Relaxed point defects in YCuO3 (P63/mmc)

Each is one defect in a periodic cell, named by the atoms that it adds and removes. Nearby atoms may have rearranged, and its site needn't be the most stable one. Unless it was free, the lattice is the bulk crystal's, which may come from another functional.

One O vacancy (Cu14O41Y14), relaxed in r2SCAN:
69
Lattice="-9.0453 3.1334 0 1.8091 -9.4001 0 0 0 10.7729" pbc="T T T"
Y -3.614 -6.268 0.021
Y -0.001 -6.262 0.021
Y -1.812 -3.136 0.021
O -1.81 -7.319 0.905
O -7.233 -4.218 0.918
O -3.624 -4.174 0.905
O 0.007 -4.174 0.905
O -5.427 -1.044 0.9
O -1.776 -1.022 0.918
O -7.272 2.106 0.918
Cu -1.777 -7.332 2.693
O -3.637 -6.26 2.693
O 0.003 -6.286 2.693
Cu -3.652 -4.195 2.693
Cu 0.002 -4.14 2.693
Cu -7.235 -3.824 2.693
O -5.437 -3.149 2.693
O -1.794 -3.121 2.693
Cu -2.116 -1.22 2.693
Cu -5.427 -1.044 2.693
O -7.244 0.017 2.693
O -3.6 -0.001 2.693
Cu -6.93 1.911 2.693
O -1.81 -7.319 4.481
O -7.233 -4.218 4.469
O -3.624 -4.174 4.481
O 0.007 -4.174 4.481
O -5.427 -1.044 4.486
O -1.776 -1.022 4.469
O -7.272 2.106 4.469
Y -3.614 -6.268 5.365
Y -0.001 -6.262 5.365
Y -5.431 -3.132 5.396
Y -1.812 -3.136 5.365
Y -7.233 0.002 5.396
Y -3.618 -0.004 5.396
Y 0 0 5.635
O -0.035 -8.327 6.299
O -5.385 -5.206 6.299
O -1.809 -5.222 6.288
O -7.243 -2.089 6.29
O -3.615 -2.095 6.29
O -0.007 -2.134 6.299
O -5.424 1.05 6.29
Cu -0.09 -8.293 8.08
O -3.615 -6.27 8.08
O 0.001 -6.263 8.08
Cu -5.328 -5.176 8.08
Cu -1.809 -5.222 8.08
O -5.435 -3.133 8.08
O -1.813 -3.134 8.08
Cu -0.009 -2.198 8.08
Cu -7.243 -2.096 8.08
Cu -3.609 -2.092 8.08
O -7.232 0.007 8.08
O -3.614 -0.007 8.08
O 0 0 8.08
Cu -5.429 1.054 8.08
O -0.035 -8.327 9.86
O -5.385 -5.206 9.86
O -1.809 -5.222 9.871
O -7.243 -2.089 9.869
O -3.615 -2.095 9.869
O -0.007 -2.134 9.86
O -5.424 1.05 9.869
Y 0 0 10.525
Y -5.431 -3.132 10.764
Y -7.233 0.002 10.764
Y -3.618 -0.004 10.764
